Relaxed structures: amorphous SiO2/HfO2 with an oxide layer of 50% Al and 50% Yb

Each slab has the added oxide between SiO2 below and HfO2 above. Learned potentials melted, quenched and relaxed it. DFT then relaxed only its middle, for up to 12 steps.

A slab (Al4Hf24O108Si24Yb4), relaxed in r2SCAN:
164
Lattice="10.5 0 0 0 10.5 0 0 0 29" pbc="T T F"
O 7.371 4.934 5.524
O 4.651 5.591 5.496
O 2.756 3.813 5.732
O 6.246 7.569 5.71
O 1.428 1.684 5.771
O 9.384 2.866 5.765
O 9.777 0.232 6.035
Si 6.162 5.963 6.013
O 4.251 1.66 6.197
Si 10.389 1.69 6.339
Si 3.29 5.213 6.314
O 2.093 6.323 6.327
O 6.211 10.37 6.336
Si 2.782 2.344 6.42
O 6.855 2.518 6.375
Si 8.045 3.649 6.352
O 8.3 8.687 6.484
O 0.492 8.458 6.674
Si 6.706 8.83 6.656
Si 5.757 1.38 6.811
Si 9.676 9.382 6.919
Si 1.117 7.121 7.365
O 6.214 5.723 7.618
O 8.59 4.231 7.792
O 3.717 4.89 7.844
O 10.267 6.33 7.851
O 10.495 1.789 7.971
O 2.528 2.356 8.038
O 6.161 8.542 8.153
O 5.701 1.542 8.424
O 9.468 9.701 8.49
Si 9.78 4.975 8.617
Si 5.046 5.304 8.65
O 2.06 7.514 8.636
O 0.676 4.146 8.656
Si 1.121 2.605 8.812
O 5.597 4.033 9.502
O 4.908 6.553 9.669
Si 5.753 8.036 9.673
Si 6.056 2.391 9.76
O 7.648 2.298 9.973
Si 9.906 9.799 10.048
O 9.175 5.176 10.083
Si 1.641 7.849 10.187
O 0.94 9.311 10.151
O 4.842 9.178 10.35
O 1.342 2.423 10.381
O 9.705 0.809 10.556
O 0.675 6.678 10.714
O 6.93 7.584 10.696
O 9.061 8.867 11.03
Si 8.383 1.465 11.213
O 5.29 2.313 11.186
O 2.852 7.878 11.218
Si 10.053 5.724 11.337
O 2.899 4.277 11.532
Yb 4.892 4.423 11.585
Si 1.594 3.391 11.671
Si 3.875 9.057 11.698
O 7.297 0.448 11.833
Si 8.062 7.913 11.834
O 0.295 4.417 12.017
O 3.082 10.4 12.068
O 8.982 6.579 12.185
O 8.66 2.484 12.441
O 1.527 2.359 12.905
O 4.739 8.434 12.907
Al 1.853 0.586 13.097
O 6.091 3.919 13.137
Yb 6.485 1.743 13.244
O 7.52 8.231 13.323
O 0.257 0.043 13.548
Yb 10.055 3.156 13.941
Al 7.314 4.396 14.248
O 8.93 4.965 14.218
O 5.464 0.293 14.543
Hf 5.769 8.824 14.552
O 2.418 0.399 14.82
O 0.303 6.857 14.881
O 7.705 2.755 14.955
O 6.545 5.972 14.966
Yb 8.78 7.028 15.017
O 1.578 4.455 15.071
Al 0.599 0.182 15.252
O 0.256 1.936 15.609
Si 1.117 5.864 15.82
O 7.331 8.703 15.875
O 4.281 8.793 15.948
Hf 3.964 0.454 16.096
O 5.64 3.789 16.24
O 0.207 9.367 16.32
Si 6.28 5.288 16.409
O 2.283 6.734 16.62
O 3.33 2.348 16.68
Hf 1.417 3.19 16.735
O 7.809 4.949 16.901
O 0.158 4.979 16.942
Hf 7.548 2.808 17.059
O 8.412 1.045 17.263
Al 3.004 8.314 17.255
O 5.713 0.445 17.381
O 9.346 7.207 17.384
O 5.311 5.869 17.516
O 2.748 10.142 17.509
Hf 7.417 9.678 17.616
Si 10.338 8.514 17.668
O 2.484 4.519 17.927
Hf 4.338 3.823 18.038
O 0.856 2.031 18.315
O 1.186 8.018 18.445
O 9.308 9.54 18.438
O 8.963 3.237 18.496
O 6.187 2.924 18.553
Hf 9.207 5.335 18.553
O 3.753 7.599 18.722
O 6.537 8.394 18.751
Hf 9.48 1.162 19.081
Hf 2.22 6.219 19.061
Hf 2.319 0.856 19.198
Hf 5.559 1.165 19.323
O 3.797 2.338 19.251
Hf 5.648 6.798 19.31
O 7.431 5.626 19.545
O 7.473 0.412 19.612
O 0.422 5.403 19.643
O 4.085 5.23 19.693
O 0.568 0.098 19.79
O 4.051 10.405 19.778
O 2.247 1.274 21.342
O 5.741 1.272 21.336
O 9.25 1.275 21.334
O 2.247 6.522 21.338
O 5.744 6.523 21.338
O 9.248 6.526 21.336
O 2.245 4 21.532
O 5.742 4.002 21.527
O 9.244 4.004 21.529
O 2.247 9.249 21.53
O 5.743 9.251 21.534
O 9.247 9.255 21.53
Hf 0.494 5.12 21.822
Hf 3.993 5.121 21.823
Hf 7.494 5.12 21.822
Hf 0.498 10.371 21.823
Hf 3.994 10.37 21.827
Hf 7.495 10.369 21.821
Hf 2.244 2.536 22.924
Hf 5.743 2.535 22.917
Hf 9.244 2.534 22.917
Hf 2.245 7.785 22.921
Hf 5.744 7.784 22.922
Hf 9.246 7.787 22.918
O 0.495 1.246 23.293
O 3.996 1.247 23.296
O 7.496 1.245 23.287
O 0.492 3.687 23.347
O 3.994 3.688 23.349
O 7.492 3.685 23.343
O 0.495 6.497 23.29
O 3.994 6.495 23.294
O 7.496 6.496 23.29
O 0.495 8.938 23.348
O 7.495 8.937 23.347
O 3.993 8.937 23.354

A slab (Al4Hf24O108Si24Yb4), relaxed in r2SCAN:
164
Lattice="10.5 0 0 0 10.5 0 0 0 29" pbc="T T F"
O 0.847 8.879 5.353
O 0.932 1.259 5.569
O 0.265 6.257 5.68
O 2.784 7.264 5.695
Si 1.23 7.497 6.123
Si 0.783 10.255 6.204
O 1.045 3.868 6.274
O 8.918 4.305 6.342
O 5.348 8.243 6.305
O 4.71 5.647 6.433
Si 10.377 4.962 6.587
Si 4.135 7.156 6.552
Si 1.398 2.364 6.698
O 9.794 10.191 6.8
O 8.168 1.87 6.924
O 2.973 2.084 6.999
O 4.761 0.127 7.089
O 6.418 3.913 7.12
O 2.071 10.156 7.222
Si 7.937 3.423 7.297
O 7.31 9.97 7.305
Si 5.804 9.42 7.373
Si 8.584 0.428 7.547
Si 3.33 0.616 7.629
Si 5.347 4.935 7.749
O 1.03 7.616 7.753
O 0.608 2.029 8.079
O 10.328 5.417 8.149
O 3.703 7.353 8.111
O 4.253 4.157 8.658
O 5.888 6.121 8.771
O 8.192 3.64 8.87
Si 0.256 6.779 8.918
O 5.713 8.797 8.877
O 9.165 0.664 9.069
O 3.46 0.611 9.236
Si 4.938 7.411 9.168
Si 10.449 1.572 9.482
O 9.403 7.455 9.493
Si 4.291 3.498 10.149
O 5.519 2.378 10.242
O 1.261 6.574 10.181
O 1.059 0.756 10.305
O 2.862 2.785 10.43
O 10.017 2.812 10.428
Si 8.679 3.72 10.398
Si 2.614 1.169 10.534
O 4.393 7.46 10.644
O 8.977 5.228 10.826
Si 8.83 6.833 10.895
O 7.394 7.37 11.249
O 4.497 4.637 11.292
O 7.603 3.161 11.483
Si 6.452 2.026 11.551
O 7.42 0.621 11.773
Si 1 6.776 11.762
O 3 0.663 11.996
O 9.966 7.252 12.031
Al 3.756 8.021 12.087
O 1.968 7.999 12.392
Yb 6.774 8.803 12.492
O 1.328 5.483 12.629
O 4.74 9.363 12.645
O 5.428 1.856 12.764
Si 4.513 5.107 12.844
Al 4.323 0.55 13.105
Si 8.422 0.561 13.147
O 9.683 1.586 13.175
O 3.924 6.622 13.171
O 6.092 5.201 13.25
O 8.704 9.46 13.256
O 3.626 4.128 13.773
Al 1.938 4.548 13.968
O 6.768 7.606 14.332
O 7.479 0.845 14.398
Si 6.87 5.965 14.427
O 1.069 3.144 14.54
O 8.51 5.867 14.502
Hf 2.1 7.48 14.505
Si 10.138 2.321 14.571
O 4.426 0.408 14.897
Yb 8.962 8.05 15.012
O 8.984 3.249 15.206
O 1.792 5.766 15.233
O 0.566 8.571 15.158
O 3.559 8.422 15.331
O 0.04 1.194 15.641
O 6.464 5.135 15.823
Si 3.76 9.87 16.014
Yb 6.414 0.749 16.087
Hf 8.872 4.91 16.312
O 2.33 10.468 16.442
O 8.881 9.435 16.702
Hf 0.382 10.053 16.691
Al 5.214 4.218 16.765
Yb 1.76 2.852 16.864
O 9.119 6.842 16.873
O 5.554 2.492 16.97
O 0.178 4.347 17.118
O 3.439 4.255 17.094
O 5.023 9.838 17.097
O 7.132 0.757 18.133
O 3.26 8.242 18.149
O 0.436 8.58 18.125
O 0.227 1.183 18.227
O 8.365 4.647 18.243
O 3.227 1.499 18.297
O 5.518 4.973 18.34
Hf 8.889 8.149 18.457
O 6.928 7.85 18.556
Hf 5.232 1.573 18.847
Hf 5.095 8.465 18.851
O 1.727 3.512 19.075
Hf 0.057 4.8 19.054
Hf 3.426 4.875 19.094
Hf 8.689 1.318 19.216
O 1.714 6.048 19.235
Hf 1.847 8.123 19.419
Hf 1.778 1.352 19.588
O 6.931 2.706 19.62
Hf 6.983 4.603 19.587
O 9.633 6.585 19.718
O 9.188 10 19.724
O 9.709 3.068 19.833
O 4.396 3.185 19.829
O 4.409 6.648 19.814
O 4.883 10.214 19.77
O 1.668 10.011 20.016
O 3.044 1.342 21.373
O 8.291 1.34 21.369
O 3.039 4.833 21.375
O 8.288 4.833 21.377
O 3.042 8.332 21.376
O 8.29 8.33 21.375
O 0.317 1.336 21.57
O 5.568 1.335 21.565
O 0.314 4.835 21.578
O 5.565 4.834 21.572
O 0.316 8.333 21.573
O 5.566 8.334 21.57
Hf 4.451 3.084 21.858
Hf 9.701 3.084 21.862
Hf 4.451 6.582 21.859
Hf 9.701 6.584 21.865
Hf 4.454 10.085 21.858
Hf 9.704 10.085 21.856
Hf 1.789 1.335 22.957
Hf 7.038 1.335 22.953
Hf 1.788 4.833 22.962
Hf 7.036 4.833 22.96
Hf 1.787 8.333 22.96
Hf 7.037 8.333 22.957
O 3.079 3.084 23.331
O 8.33 3.083 23.333
O 3.079 6.583 23.33
O 8.329 6.584 23.335
O 3.082 10.086 23.328
O 8.33 10.087 23.323
O 0.639 3.083 23.389
O 5.889 3.083 23.383
O 0.639 6.586 23.392
O 5.888 6.585 23.385
O 0.641 10.085 23.383
O 5.891 10.086 23.383
